Relaxed point defects in ZnFOH (Pnma)

Each is one defect in a periodic cell, named by the atoms that it adds and removes. Nearby atoms may have rearranged, and its site needn't be the most stable one. Unless it was free, the lattice is the bulk crystal's, which may come from another functional.

One interstitial H atom (F32H33O32Zn32, charge -1), loosely relaxed in r2SCAN+rVV10:
129
Lattice="0 6.2301 9.1623 0 6.2301 -9.1623 -10.2831 6.2301 0" pbc="T T T"
H -4.326 8.601 -8.793
F -7.173 10.145 -8.176
O -9.703 11.689 -8.194
F -2.041 7.056 -7.881
O -4.599 8.609 -7.859
H -9.428 11.698 -7.261
Zn -3.818 7.036 -6.835
H -0.841 7.018 -6.513
O -5.689 10.147 -5.899
F -8.213 11.701 -5.884
O -0.556 7.017 -5.581
F -3.112 8.555 -5.563
H -5.972 7.03 -4.964
H -5.954 10.156 -4.963
Zn -8.994 10.135 -4.659
Zn -8.968 13.236 -4.667
Zn -1.337 5.465 -4.525
Zn -1.33 8.576 -4.526
H -4.383 8.568 -4.271
H -4.324 11.67 -4.21
F -7.22 7.002 -3.595
O -9.768 8.579 -3.605
F -7.215 10.132 -3.601
O -9.746 11.696 -3.606
F -7.186 13.254 -3.611
O -9.736 14.791 -3.613
F -2.062 3.901 -3.299
O -4.617 5.461 -3.285
F -2.04 7.019 -3.275
O -4.647 8.566 -3.334
F -2.033 10.107 -3.257
O -4.628 11.687 -3.279
H -9.514 8.58 -2.667
H -9.467 11.703 -2.674
H -9.467 14.795 -2.678
Zn -6.465 8.572 -2.38
Zn -6.471 11.691 -2.372
Zn -3.856 10.12 -2.262
Zn -3.844 3.899 -2.243
Zn -3.847 7.023 -2.248
Zn -3.853 13.246 -2.242
H -0.819 3.872 -1.968
H -0.873 7.056 -1.855
H -0.896 10.02 -1.831
O -5.713 7.014 -1.325
F -8.238 8.547 -1.331
O -5.723 10.131 -1.326
F -8.254 11.694 -1.344
O -5.716 13.253 -1.317
F -8.261 14.801 -1.318
F -3.163 8.583 -1.087
O -0.529 3.854 -1.039
F -3.093 5.433 -1.026
F -3.12 11.701 -1.024
O -0.59 7.017 -0.924
O -0.612 10.051 -0.9
H -5.979 3.902 -0.379
H -5.952 7.027 -0.381
H -5.961 10.12 -0.382
H -5.975 13.254 -0.378
Zn -8.945 6.989 -0.081
Zn -8.936 10.091 -0.106
Zn -8.97 13.234 -0.072
Zn -1.292 2.286 0.012
Zn -1.272 5.358 0.018
Zn -1.32 11.707 0.039
Zn -8.986 16.338 -0.044
Zn -1.338 8.536 0.232
H -4.321 5.427 0.34
H -4.383 8.669 0.293
H -4.346 11.725 0.355
O -9.697 8.542 0.942
O -9.642 11.634 0.935
F -7.177 7.006 0.989
F -7.187 10.137 0.986
F -7.179 13.259 0.984
O -9.66 14.776 1.007
O -4.683 8.651 1.221
F -2.042 3.626 1.294
O -4.57 5.498 1.278
O -4.625 11.731 1.287
H -2.289 8.239 1.411
F -2.053 10.589 1.485
F -1.939 6.067 1.686
H -9.445 8.548 1.882
H -9.407 11.629 1.878
H -9.401 14.768 1.944
Zn -3.645 7.123 2.123
Zn -6.399 5.493 2.227
Zn -6.446 8.581 2.223
Zn -6.463 11.696 2.211
Zn -6.446 14.825 2.215
Zn -3.781 3.948 2.347
Zn -3.823 10.147 2.314
H -0.854 3.877 2.651
H -0.831 6.84 2.696
H -0.853 10.223 2.666
O -5.59 7.052 3.215
F -8.234 8.575 3.269
O -5.687 10.154 3.262
F -8.244 11.686 3.291
O -5.706 13.261 3.263
F -8.222 14.804 3.313
O -0.564 3.901 3.582
O -0.548 7.013 3.617
F -3.169 8.63 3.638
O -0.553 10.145 3.592
F -3.154 11.761 3.646
F -3.179 5.34 3.738
H -5.806 7.047 4.162
H -5.929 10.155 4.204
Zn -8.995 10.128 4.499
Zn -9.009 13.238 4.533
Zn -1.351 5.451 4.642
Zn -1.349 8.579 4.584
H -4.348 8.577 4.938
H -4.334 11.706 4.944
F -7.207 10.132 5.564
O -9.758 11.662 5.575
F -2.068 7.028 5.87
O -4.627 8.576 5.873
H -9.484 11.644 6.508
Zn -6.474 8.578 6.796
Zn -6.473 11.687 6.799
H -0.822 6.982 7.198
O -5.707 10.132 7.848
F -8.256 11.654 7.85
O -0.531 6.976 8.128
F -3.109 8.563 8.126

F in place of one O atom (F33H32O31Zn32, charge +1), loosely relaxed in r2SCAN+rVV10:
128
Lattice="0 6.2301 9.1623 0 6.2301 -9.1623 -10.2831 6.2301 0" pbc="T T T"
F -7.181 10.118 -8.156
O -9.723 11.678 -8.194
F -2.03 7.004 -7.874
O -4.575 8.563 -7.858
H -9.463 11.681 -7.256
Zn -3.803 6.999 -6.809
Zn -3.815 10.117 -6.805
H -0.798 7.006 -6.523
O -5.684 10.121 -5.882
F -8.248 11.668 -5.882
O -0.536 7.008 -5.585
F -3.087 8.575 -5.576
H -5.883 7.009 -4.936
H -5.949 10.112 -4.945
Zn -8.96 10.12 -4.669
Zn -8.964 13.232 -4.654
Zn -1.304 5.465 -4.535
Zn -1.308 8.544 -4.54
H -4.316 8.584 -4.185
H -4.352 11.681 -4.209
O -9.77 8.509 -3.66
F -7.116 7.015 -3.555
F -7.2 10.107 -3.58
O -9.735 11.661 -3.61
F -7.199 13.247 -3.589
O -9.737 14.811 -3.611
O -4.581 5.452 -3.25
F -2.031 7.007 -3.286
O -4.592 11.685 -3.267
F -2.054 3.95 -3.249
O -4.577 8.571 -3.248
F -2.053 10.067 -3.249
H -9.533 8.512 -2.712
H -9.473 11.669 -2.672
H -9.476 14.805 -2.673
Zn -6.468 11.693 -2.358
Zn -6.424 8.578 -2.304
Zn -3.843 3.9 -2.188
Zn -3.806 7.008 -2.21
Zn -3.843 10.13 -2.188
Zn -3.851 13.245 -2.217
H -0.809 3.891 -1.939
H -0.856 7.003 -1.9
H -0.809 10.114 -1.939
O -5.668 7.015 -1.268
F -8.251 8.555 -1.334
O -5.692 10.152 -1.281
F -8.247 11.686 -1.308
O -5.705 13.25 -1.307
F -8.251 14.787 -1.306
O -0.526 3.86 -1.009
O -0.583 7.001 -0.964
O -0.526 10.14 -1.009
F -3.074 11.699 -1.017
F -3.089 5.461 -0.947
F -3.089 8.554 -0.949
H -5.967 13.248 -0.369
H -5.954 3.874 -0.344
H -5.929 7.013 -0.33
H -5.952 10.158 -0.343
Zn -8.95 6.998 -0.08
Zn -8.95 10.114 -0.081
Zn -8.956 13.226 -0.064
Zn -8.949 16.358 -0.077
Zn -1.281 5.399 0.027
Zn -1.286 8.597 0.028
Zn -1.295 2.32 0.065
Zn -1.297 11.679 0.063
H -4.307 5.473 0.402
H -4.308 8.545 0.397
H -4.323 11.685 0.363
H -4.32 14.791 0.365
F -7.184 7.01 1.003
O -9.72 8.558 0.969
F -7.185 10.126 1.003
O -9.731 11.668 0.97
F -7.18 13.237 1.007
O -9.729 14.795 0.969
F -2.03 3.9 1.29
O -4.578 5.459 1.338
O -4.582 8.555 1.333
F -2.028 10.105 1.288
O -4.578 11.677 1.303
F -1.935 7.007 1.47
H -9.46 8.558 1.908
H -9.475 11.669 1.909
H -9.474 14.799 1.907
Zn -6.465 5.446 2.237
Zn -6.468 8.574 2.23
Zn -6.44 11.684 2.227
Zn -6.437 14.788 2.225
Zn -3.903 7.01 2.418
H -1.195 7.011 2.428
Zn -3.812 10.123 2.353
H -0.845 3.928 2.669
H -0.842 10.091 2.668
O -5.73 7.013 3.301
F -0.62 7.013 3.349
F -8.249 8.579 3.28
O -5.684 10.123 3.281
F -8.255 11.727 3.293
O -5.665 13.237 3.278
F -8.252 14.747 3.293
O -0.567 3.931 3.604
F -3.045 5.479 3.596
F -3.044 8.534 3.595
O -0.563 10.086 3.603
F -3.082 11.664 3.589
H -6.006 7.015 4.235
H -5.95 10.135 4.218
Zn -8.963 10.125 4.497
Zn -8.809 13.236 4.572
Zn -1.376 5.36 4.743
Zn -1.372 8.66 4.735
H -4.353 8.578 4.951
H -4.318 11.668 4.975
O -9.772 11.74 5.503
F -7.205 10.152 5.58
F -2.025 7.013 5.765
O -4.595 8.576 5.892
H -9.536 11.737 6.451
Zn -6.473 8.577 6.802
Zn -6.433 11.685 6.855
H -0.808 7.006 7.22
F -8.252 11.688 7.826
O -5.694 10.113 7.88
F -3.074 8.553 8.144
O -0.542 7.003 8.154

F in place of one Zn atom (F33H32O32Zn31, charge -1), loosely relaxed in r2SCAN+rVV10:
128
Lattice="0 6.2301 9.1623 0 6.2301 -9.1623 -10.2831 6.2301 0" pbc="T T T"
F -7.145 10.094 -8.222
O -9.745 11.694 -8.188
F -2.123 7.011 -7.968
O -4.593 8.57 -7.88
H -9.473 11.731 -7.247
Zn -3.846 7.013 -6.805
Zn -3.828 10.13 -6.82
H -1.109 7.007 -6.536
F -8.238 11.458 -6.03
O -5.674 10.113 -5.897
O -0.713 7 -5.65
F -3.124 8.583 -5.591
H -5.958 7.017 -4.965
H -5.934 10.113 -4.959
Zn -8.903 10.141 -4.749
Zn -1.289 5.488 -4.586
Zn -1.253 8.515 -4.57
H -4.303 8.567 -4.222
H -4.284 11.697 -4.223
F -7.177 7.012 -3.589
O -9.697 8.601 -3.635
F -7.168 10.111 -3.603
F -6.986 13.246 -3.56
F -9.627 13.183 -3.485
O -9.761 11.45 -3.424
O -9.79 15.019 -3.443
F -2.029 3.921 -3.316
O -4.586 5.459 -3.292
F -2.039 6.992 -3.27
O -4.583 8.559 -3.289
F -2.038 10.102 -3.312
O -4.533 11.676 -3.283
H -9.425 8.606 -2.7
H -9.364 11.443 -2.522
H -9.419 14.994 -2.537
Zn -6.45 8.578 -2.366
Zn -6.426 11.72 -2.396
Zn -3.806 3.905 -2.251
Zn -3.809 7.007 -2.24
Zn -3.808 10.114 -2.243
Zn -3.8 13.235 -2.225
H -0.814 3.924 -1.921
H -0.754 7.01 -1.905
H -0.798 10.091 -1.924
O -5.682 7.011 -1.318
F -8.235 8.577 -1.31
O -5.682 10.145 -1.339
F -8.232 11.66 -1.29
O -5.623 13.24 -1.267
F -8.226 14.812 -1.279
O -0.543 3.91 -0.986
F -3.102 5.447 -0.994
O -0.563 7.014 -0.951
F -3.102 8.567 -0.99
O -0.541 10.116 -0.984
F -3.067 11.663 -1.008
H -5.959 7.012 -0.383
H -5.959 10.157 -0.405
H -5.881 13.24 -0.331
Zn -8.956 7.007 -0.078
Zn -8.974 13.242 -0.084
Zn -1.293 2.336 0.043
Zn -8.957 10.114 -0.028
Zn -1.294 11.69 0.039
Zn -8.954 16.363 -0.029
Zn -1.327 5.459 0.077
Zn -1.326 8.573 0.078
H -4.335 11.699 0.345
H -4.324 14.79 0.347
H -4.35 5.462 0.368
H -4.358 8.556 0.365
F -7.15 10.162 0.938
F -7.179 7.009 0.954
O -9.745 8.552 0.972
O -9.737 11.684 0.99
F -7.196 13.244 0.978
O -9.74 14.798 0.993
F -2.047 3.897 1.284
O -4.609 5.458 1.306
F -2.063 7.016 1.304
O -4.617 8.565 1.303
F -2.05 10.131 1.29
O -4.602 11.69 1.281
H -9.47 8.521 1.913
H -9.463 11.696 1.925
H -9.466 14.78 1.927
Zn -6.482 5.463 2.244
Zn -6.492 8.565 2.248
Zn -6.466 11.686 2.204
Zn -6.456 14.806 2.203
Zn -3.845 10.124 2.332
Zn -3.862 7.013 2.372
H -0.8 3.872 2.65
H -0.826 7.008 2.665
H -0.794 10.145 2.652
F -8.248 8.789 3.129
F -8.224 14.738 3.248
O -5.723 7.014 3.285
O -5.682 10.143 3.264
F -8.232 11.728 3.253
O -5.697 13.244 3.259
O -0.545 3.892 3.589
F -3.082 5.463 3.571
O -0.549 7.007 3.598
F -3.083 8.565 3.567
O -0.539 10.123 3.591
F -3.14 11.66 3.567
H -6.075 7.012 4.206
H -5.942 10.141 4.202
Zn -8.918 10.083 4.439
Zn -8.955 13.235 4.508
Zn -1.294 5.434 4.645
Zn -1.297 8.576 4.64
H -4.288 8.553 4.94
H -4.318 11.682 4.934
O -9.7 11.658 5.532
F -7.165 10.142 5.564
F -2.012 7.011 5.871
O -4.532 8.573 5.882
H -9.433 11.646 6.468
Zn -6.43 8.539 6.778
Zn -6.442 11.675 6.798
H -0.789 7.01 7.207
O -5.675 10.108 7.829
F -8.23 11.67 7.856
O -0.524 7.011 8.143
F -3.064 8.584 8.149
H -5.951 10.096 8.764

F in place of one Zn atom (F33H32O32Zn31, charge -2, atomic moments summing to 0.9 μB), loosely relaxed in r2SCAN+rVV10:
128
Lattice="0 6.2301 9.1623 0 6.2301 -9.1623 -10.2831 6.2301 0" pbc="T T T"
F -7.148 10.091 -8.205
O -9.753 11.707 -8.181
F -2.118 7.005 -8.008
O -4.58 8.551 -7.873
H -9.524 11.777 -7.233
Zn -6.492 11.665 -6.894
Zn -3.801 7.001 -6.787
Zn -3.814 10.106 -6.801
H -1.127 7.008 -6.546
F -8.24 11.457 -5.987
O -5.66 10.1 -5.882
O -0.668 7.002 -5.693
F -3.083 8.571 -5.612
H -5.925 7.003 -4.951
H -5.928 10.092 -4.946
Zn -8.943 10.134 -4.724
Zn -1.171 5.53 -4.515
Zn -1.128 8.489 -4.506
H -4.286 8.566 -4.223
H -4.335 11.713 -4.234
O -9.724 8.523 -3.653
F -7.169 7.022 -3.592
F -7.182 10.121 -3.596
F -7.074 13.251 -3.525
F -2.135 3.889 -3.397
F -2.173 7.006 -3.368
F -2.145 10.151 -3.406
F -9.92 13.196 -3.36
O -4.613 5.465 -3.301
O -4.61 8.573 -3.303
O -9.915 11.077 -3.264
O -4.582 11.699 -3.294
O -9.931 15.405 -3.275
H -9.463 8.571 -2.718
H -9.311 11.588 -2.693
H -9.345 14.836 -2.747
Zn -6.463 8.585 -2.37
Zn -6.441 11.72 -2.376
Zn -3.812 3.912 -2.265
Zn -3.807 10.132 -2.268
Zn -3.823 7.021 -2.243
H -0.47 4.074 -1.924
H -0.442 6.998 -1.917
H -0.437 9.929 -1.934
O -5.696 7.018 -1.316
F -8.23 8.579 -1.298
O -5.682 10.144 -1.335
O -5.618 13.246 -1.262
F -8.192 11.699 -1.242
F -8.187 14.78 -1.235
O -0.508 3.903 -0.957
F -3.11 5.454 -0.997
F -3.112 8.576 -0.996
O -0.503 10.111 -0.966
F -3.082 11.677 -1.022
O -0.524 7.003 -0.937
H -5.954 3.88 -0.394
H -5.969 7.016 -0.381
H -5.954 10.152 -0.4
H -5.875 13.242 -0.325
Zn -8.952 7.003 -0.078
Zn -1.297 2.331 -0.001
Zn -1.318 5.444 0.042
Zn -1.312 8.568 0.032
Zn -8.96 10.129 0.004
Zn -1.296 11.678 -0.012
Zn -8.964 13.247 -0.016
Zn -8.964 16.348 0.001
H -4.361 5.438 0.372
H -4.362 8.566 0.372
H -4.316 11.689 0.355
H -4.315 14.777 0.353
F -7.18 7.004 0.97
O -9.749 8.538 0.982
F -7.145 10.144 0.953
O -9.742 11.684 1.037
F -7.167 13.229 1.006
O -9.747 14.794 1.041
F -2.059 3.891 1.25
O -4.62 5.433 1.311
F -2.086 7.007 1.255
O -4.624 8.567 1.31
F -2.057 10.122 1.251
O -4.581 11.678 1.291
H -9.518 8.476 1.931
H -9.491 11.684 1.976
H -9.498 14.794 1.98
Zn -6.427 11.661 2.217
Zn -6.429 14.791 2.213
Zn -3.875 7.004 2.342
Zn -6.505 8.561 2.273
Zn -3.811 10.119 2.357
H -0.812 3.856 2.625
H -0.867 7.017 2.629
H -0.816 10.168 2.637
F -8.242 8.81 3.179
O -5.742 7.001 3.298
O -5.658 10.126 3.28
F -8.193 11.732 3.257
O -5.665 13.229 3.273
F -8.193 14.754 3.257
F -3.108 5.479 3.544
F -3.105 8.531 3.549
O -0.548 3.898 3.559
O -0.581 7.015 3.559
O -0.553 10.129 3.571
F -3.092 11.658 3.553
H -6.111 7.005 4.211
H -5.929 10.14 4.215
Zn -8.946 10.129 4.462
Zn -8.954 13.252 4.457
Zn -1.315 5.424 4.626
Zn -1.317 8.592 4.633
H -4.336 8.554 4.931
H -4.295 11.694 4.94
O -9.725 11.763 5.503
F -7.172 10.148 5.57
F -2.047 7.018 5.852
O -4.58 8.574 5.872
H -9.471 11.692 6.437
Zn -6.444 8.545 6.793
Zn -6.467 11.683 6.792
Zn -3.807 7.021 6.911
H -0.766 7.008 7.169
O -5.681 10.122 7.834
F -8.228 11.671 7.865
O -0.52 7.009 8.111
F -3.079 8.587 8.139

F in place of one H atom (F33H31O32Zn32, charge -2), loosely relaxed in r2SCAN+rVV10:
128
Lattice="0 6.2301 9.1623 0 6.2301 -9.1623 -10.2831 6.2301 0" pbc="T T T"
F -7.189 10.101 -8.127
O -9.726 11.668 -8.114
F -2.006 7.032 -7.808
O -4.585 8.552 -7.847
H -9.48 11.688 -7.174
Zn -3.798 6.997 -6.799
Zn -3.79 10.105 -6.8
H -0.79 7.016 -6.472
O -5.642 10.125 -5.866
F -8.176 11.704 -5.837
O -0.518 7.016 -5.536
F -3.088 8.552 -5.544
H -5.949 6.998 -4.939
H -5.917 10.124 -4.933
Zn -8.924 10.109 -4.616
Zn -8.951 13.232 -4.623
Zn -1.281 5.427 -4.491
Zn -1.291 8.59 -4.477
H -4.295 8.582 -4.189
H -4.275 11.671 -4.209
F -7.165 6.994 -3.592
F -7.133 10.14 -3.572
O -9.689 11.687 -3.556
F -7.169 13.233 -3.563
O -9.7 14.784 -3.56
O -9.668 8.616 -3.497
F -2.012 3.861 -3.316
O -4.607 5.386 -3.289
F -2.045 6.98 -3.326
O -4.566 8.574 -3.252
F -2.012 10.125 -3.301
O -4.58 11.683 -3.282
H -9.437 8.636 -2.554
H -9.445 11.684 -2.614
H -9.469 14.789 -2.614
Zn -3.897 6.932 -2.321
Zn -6.472 8.569 -2.333
Zn -3.806 10.171 -2.253
Zn -6.461 11.684 -2.322
Zn -6.48 14.777 -2.316
H -0.754 6.925 -1.983
H -0.754 3.847 -1.893
H -0.713 10.148 -1.904
O -5.783 6.974 -1.343
O -5.724 10.127 -1.311
O -5.706 13.238 -1.301
F -8.205 8.556 -1.206
F -8.224 11.659 -1.222
F -8.245 14.782 -1.191
O -0.504 3.865 -0.951
O -0.491 6.956 -1.05
O -0.49 10.098 -0.957
F -3.079 12.027 -0.916
F -3.078 4.926 -0.837
F -3.08 7.325 -0.678
F -3.055 9.634 -0.582
H -5.96 6.981 -0.387
H -5.957 10.126 -0.368
H -5.972 13.236 -0.364
Zn -8.951 6.963 -0.027
Zn -1.442 8.49 -0.027
Zn -8.97 10.114 0.034
Zn -9.019 13.218 0.009
Zn -1.309 2.318 0.064
Zn -1.358 5.47 0.064
Zn -1.344 11.633 0.065
Zn -9.027 16.266 0.114
H -4.276 5.359 0.381
H -4.28 8.621 0.403
H -4.287 11.711 0.384
H -4.307 14.777 0.381
F -7.155 6.995 1.042
O -9.711 8.522 1.033
F -7.157 10.101 1.033
O -9.782 11.656 1.023
F -7.196 13.228 1.023
O -9.907 14.708 1.034
O -4.568 5.429 1.312
O -4.557 8.554 1.335
O -4.578 11.675 1.316
F -1.999 3.798 1.376
F -1.959 6.924 1.391
F -1.925 10.279 1.501
H -9.455 8.519 1.97
H -9.734 11.824 1.983
H -10.02 14.422 1.972
Zn -6.41 5.453 2.25
Zn -3.732 6.988 2.311
Zn -6.393 8.559 2.262
Zn -3.757 10.121 2.341
Zn -6.436 11.671 2.251
Zn -6.447 14.787 2.258
H -0.763 3.841 2.658
H -0.745 10.176 2.69
O -5.614 6.998 3.295
F -8.178 8.538 3.322
O -5.627 10.119 3.301
F -8.133 11.602 3.348
O -5.655 13.231 3.296
F -8.105 14.856 3.384
O -0.5 3.869 3.596
F -3.069 5.423 3.606
O -0.324 7.046 3.553
F -3.062 8.566 3.598
O -0.465 10.156 3.626
F -3.09 11.699 3.626
H -5.863 6.996 4.234
H -5.894 10.119 4.235
Zn -1.179 5.572 4.465
Zn -1.186 8.485 4.515
Zn -8.944 10.121 4.529
Zn -8.969 13.246 4.575
H -4.293 8.552 4.927
H -4.321 11.627 4.941
F -7.161 10.076 5.596
O -9.678 11.624 5.636
F -2.007 7.006 5.845
O -4.606 8.543 5.851
H -9.453 11.592 6.582
Zn -6.506 11.633 6.836
Zn -3.791 7.032 6.886
Zn -3.798 10.041 6.902
H -0.766 6.981 7.264
O -5.711 10.088 7.86
F -8.229 11.629 7.954
O -0.511 6.979 8.205
F -3.085 8.502 8.184
H -5.972 10.086 8.797

F in place of one H atom (F33H31O32Zn32, charge -1, atomic moments summing to 0.9 μB), loosely relaxed in r2SCAN+rVV10:
128
Lattice="0 6.2301 9.1623 0 6.2301 -9.1623 -10.2831 6.2301 0" pbc="T T T"
O -9.719 11.679 -8.152
F -7.185 10.108 -8.145
F -2.004 7.023 -7.811
O -4.572 8.55 -7.847
H -9.457 11.68 -7.216
Zn -3.797 6.997 -6.799
Zn -3.797 10.096 -6.787
H -0.795 7.002 -6.478
O -5.669 10.106 -5.874
F -8.193 11.675 -5.852
O -0.524 7.001 -5.542
F -3.091 8.54 -5.525
H -5.933 6.994 -4.947
H -5.943 10.106 -4.94
Zn -8.936 10.111 -4.64
Zn -8.955 13.223 -4.636
Zn -1.285 5.438 -4.487
Zn -1.297 8.558 -4.483
H -4.287 5.459 -4.166
H -4.311 11.676 -4.225
H -4.251 8.516 -4.125
F -7.153 6.999 -3.587
O -9.698 8.547 -3.589
F -7.158 10.094 -3.595
O -9.701 11.666 -3.567
F -7.183 13.232 -3.589
O -9.713 14.782 -3.57
F -2.016 3.861 -3.302
F -2.03 6.983 -3.27
F -2.019 10.141 -3.306
O -4.605 11.689 -3.295
O -4.573 5.429 -3.235
O -4.526 8.536 -3.19
H -9.455 8.519 -2.644
H -9.446 11.672 -2.627
H -9.473 14.78 -2.625
Zn -6.483 11.688 -2.351
Zn -6.438 8.561 -2.317
Zn -3.84 10.194 -2.252
Zn -6.495 14.786 -2.348
Zn -3.839 6.937 -2.161
H -0.798 3.891 -1.876
H -0.766 6.94 -1.914
H -0.763 10.148 -1.915
O -5.757 6.982 -1.296
F -8.24 8.545 -1.286
O -5.749 10.146 -1.316
F -8.238 11.669 -1.27
O -5.718 13.242 -1.322
F -8.248 14.783 -1.246
O -0.501 6.977 -0.98
O -0.505 10.118 -0.979
O -0.519 3.888 -0.944
F -3.082 11.981 -0.941
F -3.061 4.91 -0.849
F -3.067 9.548 -0.641
F -3.033 7.238 -0.461
H -5.985 10.146 -0.373
H -5.972 13.241 -0.382
H -5.983 6.983 -0.35
Zn -8.955 6.987 -0.046
Zn -1.416 8.534 0.02
Zn -8.962 10.108 -0.036
Zn -9.003 13.224 -0.002
Zn -8.995 16.324 -0.002
Zn -1.315 2.335 0.073
Zn -1.354 5.474 0.128
Zn -1.339 11.651 0.064
H -4.262 5.346 0.388
H -4.267 8.639 0.422
H -4.269 11.704 0.382
H -4.286 14.777 0.383
F -7.163 6.997 1.038
O -9.705 8.539 1.008
F -7.159 10.102 1.025
O -9.716 11.643 1.012
F -7.183 13.228 1.008
O -9.818 14.781 0.993
O -4.55 5.423 1.319
O -4.56 11.673 1.313
F -1.995 3.816 1.391
O -4.545 8.564 1.354
F -1.929 10.22 1.466
F -1.814 6.884 1.61
H -9.434 8.54 1.941
H -9.512 11.687 1.96
H -9.707 14.714 1.955
Zn -6.407 5.449 2.239
Zn -6.423 11.665 2.226
Zn -6.441 14.786 2.231
Zn -3.721 6.985 2.286
Zn -6.391 8.556 2.262
Zn -3.768 10.132 2.363
H -0.776 3.856 2.668
H -0.78 10.153 2.687
O -5.614 6.991 3.285
F -8.191 8.55 3.314
O -5.649 10.13 3.302
F -8.186 11.665 3.319
O -5.666 13.228 3.281
F -8.192 14.777 3.319
O -0.507 3.87 3.606
F -3.091 5.409 3.626
F -3.069 8.566 3.609
O -0.49 10.126 3.621
F -3.083 11.693 3.636
O -0.437 7.007 3.671
H -5.87 6.985 4.222
H -5.916 10.138 4.237
Zn -8.948 10.103 4.52
Zn -8.897 13.223 4.547
Zn -1.291 5.447 4.597
Zn -1.291 8.565 4.614
H -4.323 8.551 4.919
F -7.18 10.122 5.581
O -9.7 11.668 5.573
F -2.019 7.008 5.845
O -4.619 8.547 5.848
H -9.453 11.685 6.517
Zn -6.466 11.653 6.845
Zn -3.826 7.03 6.904
Zn -3.827 10.034 6.916
H -0.824 6.997 7.267
O -5.727 10.084 7.856
F -8.25 11.667 7.881
O -0.529 6.999 8.195
F -3.09 8.487 8.182
H -5.985 10.081 8.794

O in place of one F atom (F31H32O33Zn32, charge -1), loosely relaxed in r2SCAN+rVV10:
128
Lattice="0 6.2301 9.1623 0 6.2301 -9.1623 -10.2831 6.2301 0" pbc="T T T"
F -7.18 10.134 -8.173
O -9.732 11.689 -8.176
F -2.047 7.008 -7.863
O -4.598 8.556 -7.856
H -9.459 11.683 -7.242
Zn -3.828 7.004 -6.802
Zn -3.824 10.118 -6.8
H -0.809 7.008 -6.502
O -5.694 10.114 -5.887
F -8.217 11.684 -5.876
O -0.539 7.009 -5.567
F -3.104 8.539 -5.561
H -5.982 7.011 -4.958
H -5.956 10.115 -4.95
Zn -8.952 13.235 -4.653
Zn -8.978 10.122 -4.646
Zn -1.324 5.451 -4.509
Zn -1.32 8.567 -4.508
H -4.35 8.545 -4.222
H -4.314 11.667 -4.216
F -7.225 7.013 -3.583
O -9.753 8.569 -3.6
F -7.194 10.125 -3.594
O -9.728 11.686 -3.597
F -7.164 13.239 -3.611
O -9.727 14.787 -3.599
F -2.036 3.896 -3.281
O -4.617 5.461 -3.287
F -2.057 7.009 -3.305
O -4.616 8.556 -3.286
F -2.037 10.119 -3.281
O -4.593 11.673 -3.281
H -9.489 8.56 -2.663
H -9.47 11.692 -2.658
H -9.469 14.781 -2.66
Zn -6.476 8.569 -2.366
Zn -6.453 11.684 -2.369
Zn -3.824 3.903 -2.244
Zn -3.822 7.007 -2.213
Zn -3.821 10.112 -2.236
Zn -3.826 13.238 -2.235
H -0.736 7.009 -1.957
H -0.867 3.987 -1.845
H -0.866 10.025 -1.844
O -5.71 7.012 -1.311
F -8.262 8.573 -1.299
O -5.698 10.121 -1.315
F -8.219 11.66 -1.316
O -5.688 13.241 -1.316
F -8.22 14.814 -1.316
F -3.112 5.435 -1.033
O -0.469 7.009 -1.026
F -3.114 8.577 -1.031
F -3.111 11.685 -0.997
O -0.602 3.961 -0.909
O -0.602 10.054 -0.908
H -5.965 3.903 -0.381
H -5.963 7.011 -0.371
H -5.967 10.119 -0.379
H -5.951 13.24 -0.378
Zn -8.973 7.008 -0.065
Zn -8.989 10.132 -0.059
Zn -8.963 13.236 -0.079
Zn -8.99 16.343 -0.059
Zn -1.332 2.349 0.071
Zn -1.328 11.668 0.068
Zn -1.339 5.565 0.207
Zn -1.339 8.454 0.215
H -4.347 5.386 0.328
H -4.343 8.627 0.327
H -4.33 11.68 0.371
H -4.33 14.793 0.371
F -7.19 7.006 0.998
O -9.733 8.555 0.986
F -7.181 10.115 0.991
O -9.658 11.674 0.997
F -7.163 13.239 0.979
O -9.656 14.797 0.997
O -4.608 5.413 1.266
O -4.608 8.599 1.264
O -4.599 11.685 1.307
F -2.045 3.812 1.352
O -1.945 7.004 1.379
F -2.046 10.206 1.351
H -9.459 8.561 1.92
H -9.408 11.704 1.935
H -9.406 14.767 1.935
Zn -6.426 5.452 2.227
Zn -3.686 7.008 2.187
Zn -6.425 8.56 2.221
Zn -6.465 11.681 2.214
Zn -6.467 14.802 2.212
Zn -3.825 10.121 2.361
H -1.009 7.005 2.61
H -0.813 3.868 2.661
H -0.813 10.149 2.662
O -5.597 7.007 3.223
F -8.217 8.558 3.285
O -5.695 10.133 3.272
F -8.222 11.68 3.308
O -5.705 13.242 3.272
F -8.222 14.796 3.309
O -0.54 3.879 3.596
F -3.131 5.375 3.624
O -0.588 7.006 3.56
F -3.132 8.639 3.624
O -0.541 10.139 3.597
F -3.106 11.705 3.601
H -5.828 7.009 4.167
H -5.958 10.132 4.209
Zn -8.969 10.123 4.517
Zn -9.026 13.236 4.491
Zn -1.329 5.461 4.609
Zn -1.332 8.551 4.603
H -4.316 8.576 4.945
H -4.352 11.701 4.939
F -7.191 10.127 5.569
O -9.753 11.671 5.563
F -2.054 7.007 5.889
O -4.594 8.569 5.881
H -9.489 11.682 6.499
Zn -6.456 8.57 6.794
Zn -6.477 11.689 6.796
H -0.834 7.009 7.248
O -5.697 10.133 7.845
F -8.262 11.675 7.864
O -0.565 7.01 8.185
F -3.111 8.563 8.164
